Relaxed structures: Fm-3m AgCl(100) on C2221 BaNb2O6(021)

6 cells of AgCl(100) on 1 of BaNb2O6(021), with [01-1] along [100]; the film is strained by +2.6% and −0.4% in the plane and −0.9% along its normal. The learned potential PET-MAD placed the film on the substrate, for up to three pairs of terminations. DFT then relaxed up to 6 Å on each side of the interface, with the rest of the substrate held and the rest of the film rigid, and the same atoms of each slab alone.

The interface (48 Ag, 16 Ba, 48 Cl, 32 Nb and 96 O atoms), relaxed in r2SCAN+rVV10:
240
Lattice="7.7481 0 0 -3.8741 11.9725 0 0 0 56" pbc="T T F"
O 5.537 0.828 6.778
O -2.101 6.919 6.99
O 2.097 7.098 7.086
Ba 3.909 8.933 7.222
Ba 3.977 2.82 7.722
O -3.701 11.83 7.967
Nb 6.024 0.117 8.326
O 1.816 10.146 8.381
O -1.725 10.056 8.521
O 3.718 0.358 8.592
Nb -1.945 6.274 8.631
O -0.006 6.034 8.729
Nb 1.875 6.394 8.703
Nb 1.922 0.054 8.907
O 5.492 4.417 8.992
O 2.305 4.535 9.096
O 3.922 6.634 9.054
O 1.598 1.937 9.203
O 6.097 1.84 9.278
O 3.921 9.239 9.953
O -1.617 7.484 10.236
O 1.68 7.598 10.199
Nb -1.954 9.358 10.307
Nb 1.857 9.671 10.32
O 2.165 11.517 10.544
O 3.867 2.821 10.553
Nb 6.012 3.237 10.57
Nb 2.042 3.261 10.588
O 0.015 3.798 10.632
O 0.011 9.773 10.72
O -2.111 11.516 10.67
Ba 3.848 6.767 11.748
O 1.715 2.061 12.13
O 6.068 2.053 12.139
O 2.195 4.577 12.146
O 5.56 4.559 12.108
Ba 3.932 0.357 12.21
Ba 0.003 6.324 12.207
O -2.389 9.375 12.192
O 2.424 9.407 12.199
Ba 0 0.072 12.714
O -0.004 8.934 13.592
O 3.878 2.875 13.715
Nb 2.086 3.34 13.717
Nb 5.936 3.406 13.692
O -0.008 3.86 13.722
O -2.19 7.15 13.727
O 2.186 7.163 13.701
Nb 1.788 9.159 13.999
Nb -2.062 9.168 14.069
O -1.646 11.094 14.307
O 1.646 11.099 14.31
O 3.882 9.411 14.454
O 1.457 1.831 14.79
O 6.247 1.831 14.79
O 0.008 6.224 15.127
O 2.228 4.54 15.274
O 5.52 4.535 15.271
Nb 1.812 6.466 15.512
Nb -2.085 6.476 15.582
Nb 2.085 0.322 15.864
Nb 5.936 0.256 15.889
O 3.879 0.787 15.866
O -1.688 8.472 15.88
O 1.685 8.485 15.854
O 3.866 11.775 15.859
O 3.87 6.7 15.989
Ba 0 3.59 16.867
O -1.685 10.987 17.341
O -1.457 6.254 17.42
O 1.501 6.254 17.42
Ba 3.874 9.266 17.387
O 1.688 10.97 17.365
O 1.688 1.537 17.475
O 6.064 1.52 17.499
Ba 3.874 3.241 17.453
Ba 0 8.918 17.974
O 3.87 5.807 18.851
Nb 5.96 0.213 18.977
Nb 2.062 0.279 18.952
O 3.866 0.733 18.981
O 1.685 4.023 18.987
O 6.06 4.036 18.96
O 3.878 11.72 18.974
Nb 1.812 6.041 19.329
Nb 5.663 6.032 19.258
O -2.228 7.973 19.569
O 2.228 7.968 19.566
O 0.008 6.284 19.713
O -1.502 10.677 20.05
O 1.457 10.677 20.05
O 3.882 3.097 20.387
O 1.646 1.408 20.53
O 6.102 1.413 20.533
Nb 1.788 3.349 20.841
Nb 5.686 3.339 20.771
O 2.186 5.345 21.139
O 5.558 5.358 21.113
O -0.008 8.648 21.118
Nb -1.812 9.101 21.148
Nb 2.085 9.168 21.123
O 3.878 9.633 21.125
O -0.004 3.573 21.249
Ba 3.874 0.463 22.126
Ba -0.005 6.182 22.623
Ba -0.012 0.178 22.712
O 2.417 3.106 22.666
O 5.363 3.11 22.65
O -2.173 7.906 22.704
O 2.201 7.937 22.675
O -1.685 10.43 22.729
O 1.702 10.472 22.692
Ba 3.887 5.726 23.12
O -0.01 2.735 24.114
O 2.147 0.968 24.246
O 0.037 8.685 24.21
Nb 2.03 9.313 24.224
O 5.592 0.972 24.311
Nb -1.739 9.188 24.272
O 3.868 9.673 24.266
Nb 1.766 3.075 24.512
Nb 5.674 2.852 24.579
O 6.1 4.898 24.628
O 1.652 4.989 24.645
O 3.87 3.237 24.918
O 1.646 10.611 25.577
O -2.311 7.909 25.661
O -1.623 10.549 25.655
O 2.302 8.004 25.76
O 3.848 5.779 25.929
Nb 1.932 0.463 26.028
O 0.085 0.171 26.081
Nb -1.873 6.063 26.121
O 0.012 6.468 26.114
Nb 1.934 6.223 26.228
O 1.73 2.442 26.347
Nb 5.662 0.384 26.435
O 5.986 2.338 26.477
O 3.809 0.677 26.736
Ba 3.895 9.604 27.152
O 5.805 5.301 27.745
Ba 3.81 3.497 27.78
O 2.047 5.74 27.958
O 2.252 11.657 28.088
Cl -2.184 11.758 28.779
Ag 7.1 1.385 29.249
Cl -0.135 8.334 29.263
Cl 0.506 3.546 29.652
Ag -0.907 5.798 29.728
Ag 1.047 10.631 29.846
Ag 1.934 6.445 30.077
Cl 3.429 8.929 30.125
Cl 4.529 1.315 30.177
Cl 4.328 5.172 30.422
Ag -1.779 9.7 30.589
Ag 1.951 1.593 30.671
Ag 0.161 5.053 32.308
Ag 0.229 9.104 32.549
Ag -0.049 1.049 32.62
Cl -1.973 11.284 32.628
Cl 1.924 6.959 32.666
Cl -1.629 7.297 32.676
Ag 3.943 8.907 32.722
Cl 1.967 10.986 32.658
Ag 4.145 1.246 32.772
Cl 2.126 3.127 32.799
Cl 6.222 3.112 32.753
Ag 4.174 5.091 32.886
Cl 0.153 1.12 35.409
Cl 4.027 1.12 35.409
Ag 2.09 3.116 35.409
Ag 5.964 3.116 35.409
Cl 0.153 5.111 35.409
Cl 4.027 5.111 35.409
Ag -1.784 7.107 35.409
Ag 2.09 7.107 35.409
Cl 0.153 9.102 35.409
Cl 4.027 9.102 35.409
Ag -1.784 11.097 35.409
Ag 2.09 11.097 35.409
Ag 0.153 1.12 38.136
Ag 4.027 1.12 38.136
Cl 2.09 3.116 38.136
Cl 5.964 3.116 38.136
Ag 0.153 5.111 38.136
Ag 4.027 5.111 38.136
Cl -1.784 7.107 38.136
Cl 2.09 7.107 38.136
Ag 0.153 9.102 38.136
Ag 4.027 9.102 38.136
Cl -1.784 11.097 38.136
Cl 2.09 11.097 38.136
Cl 0.153 1.12 40.864
Cl 4.027 1.12 40.864
Ag 2.09 3.116 40.864
Ag 5.964 3.116 40.864
Cl 0.153 5.111 40.864
Cl 4.027 5.111 40.864
Ag -1.784 7.107 40.864
Ag 2.09 7.107 40.864
Cl 0.153 9.102 40.864
Cl 4.027 9.102 40.864
Ag -1.784 11.097 40.864
Ag 2.09 11.097 40.864
Ag 0.153 1.12 43.591
Ag 4.027 1.12 43.591
Cl 2.09 3.116 43.591
Cl 5.964 3.116 43.591
Ag 0.153 5.111 43.591
Ag 4.027 5.111 43.591
Cl -1.784 7.107 43.591
Cl 2.09 7.107 43.591
Ag 0.153 9.102 43.591
Ag 4.027 9.102 43.591
Cl -1.784 11.097 43.591
Cl 2.09 11.097 43.591
Cl 0.178 1.132 46.284
Cl 4.053 1.132 46.284
Cl 0.178 5.123 46.284
Cl 4.053 5.123 46.284
Cl 0.179 9.114 46.284
Cl 4.053 9.114 46.284
Ag 2.118 3.124 46.404
Ag 5.992 3.124 46.404
Ag -1.756 7.115 46.404
Ag 2.118 7.115 46.404
Ag -1.756 11.106 46.404
Ag 2.118 11.106 46.404
Ag 0.165 1.129 48.964
Ag 4.039 1.129 48.964
Ag 0.165 5.12 48.964
Ag 4.039 5.12 48.964
Ag 0.165 9.111 48.964
Ag 4.039 9.111 48.964
Cl 2.101 3.129 49.162
Cl 5.975 3.129 49.162
Cl -1.773 7.12 49.162
Cl 2.101 7.12 49.162
Cl -1.773 11.111 49.162
Cl 2.101 11.111 49.162

The strained slab of Fm-3m AgCl(100) alone (48 Ag and 48 Cl atoms), relaxed in r2SCAN+rVV10:
96
Lattice="7.7481 0 0 -3.8741 11.9725 0 0 0 33.6" pbc="T T F"
Cl 4.529 0.656 7.126
Cl 0.672 0.668 7.152
Cl -0.456 4.755 7.154
Cl 3.401 4.803 7.157
Cl 0.8 8.892 7.21
Cl 4.667 8.863 7.215
Ag 5.402 6.449 7.545
Ag 1.481 6.473 7.54
Ag -1.162 10.641 7.48
Ag 2.735 10.652 7.485
Ag 2.65 2.388 7.587
Ag 6.475 2.36 7.582
Ag 0.166 5.112 9.926
Ag 4.035 5.117 9.925
Ag 0.232 9.108 9.909
Ag 4.1 9.102 9.908
Ag 0.107 1.092 9.969
Ag 3.977 1.089 9.974
Cl 1.885 3.106 10.055
Cl 5.752 3.11 10.056
Cl -1.577 7.111 10.079
Cl 2.287 7.11 10.078
Cl -1.74 11.109 10.091
Cl 2.132 11.118 10.089
Cl 0.175 1.121 12.759
Cl 4.049 1.121 12.759
Ag 2.112 3.117 12.759
Ag 5.986 3.117 12.759
Cl 0.175 5.112 12.759
Cl 4.049 5.112 12.759
Ag -1.762 7.108 12.759
Ag 2.112 7.108 12.759
Cl 0.175 9.103 12.759
Cl 4.049 9.103 12.759
Ag -1.762 11.098 12.759
Ag 2.112 11.098 12.759
Ag 0.175 1.121 15.487
Ag 4.049 1.121 15.487
Cl 2.112 3.117 15.487
Cl 5.986 3.117 15.487
Ag 0.175 5.112 15.487
Ag 4.049 5.112 15.487
Cl -1.762 7.108 15.487
Cl 2.112 7.108 15.487
Ag 0.175 9.103 15.487
Ag 4.049 9.103 15.487
Cl -1.762 11.098 15.487
Cl 2.112 11.098 15.487
Cl 0.175 1.121 18.214
Cl 4.049 1.121 18.214
Ag 2.112 3.117 18.214
Ag 5.986 3.117 18.214
Cl 0.175 5.112 18.214
Cl 4.049 5.112 18.214
Ag -1.762 7.108 18.214
Ag 2.112 7.108 18.214
Cl 0.175 9.103 18.214
Cl 4.049 9.103 18.214
Ag -1.762 11.098 18.214
Ag 2.112 11.098 18.214
Ag 0.175 1.121 20.941
Ag 4.049 1.121 20.941
Cl 2.112 3.117 20.941
Cl 5.986 3.117 20.941
Ag 0.175 5.112 20.941
Ag 4.049 5.112 20.941
Cl -1.762 7.108 20.941
Cl 2.112 7.108 20.941
Ag 0.175 9.103 20.941
Ag 4.049 9.103 20.941
Cl -1.762 11.098 20.941
Cl 2.112 11.098 20.941
Cl 0.201 1.133 23.634
Cl 4.075 1.133 23.634
Cl 0.201 5.124 23.634
Cl 4.075 5.124 23.634
Cl 0.201 9.115 23.634
Cl 4.075 9.115 23.634
Ag 2.14 3.125 23.755
Ag 6.014 3.125 23.755
Ag -1.734 7.116 23.755
Ag 2.14 7.116 23.755
Ag -1.734 11.107 23.755
Ag 2.14 11.107 23.755
Ag 0.187 1.13 26.314
Ag 4.061 1.13 26.314
Ag 0.187 5.121 26.314
Ag 4.061 5.121 26.314
Ag 0.187 9.112 26.314
Ag 4.061 9.112 26.314
Cl 2.123 3.131 26.512
Cl 5.997 3.131 26.512
Cl -1.751 7.121 26.512
Cl 2.123 7.121 26.512
Cl -1.751 11.112 26.512
Cl 2.123 11.112 26.512
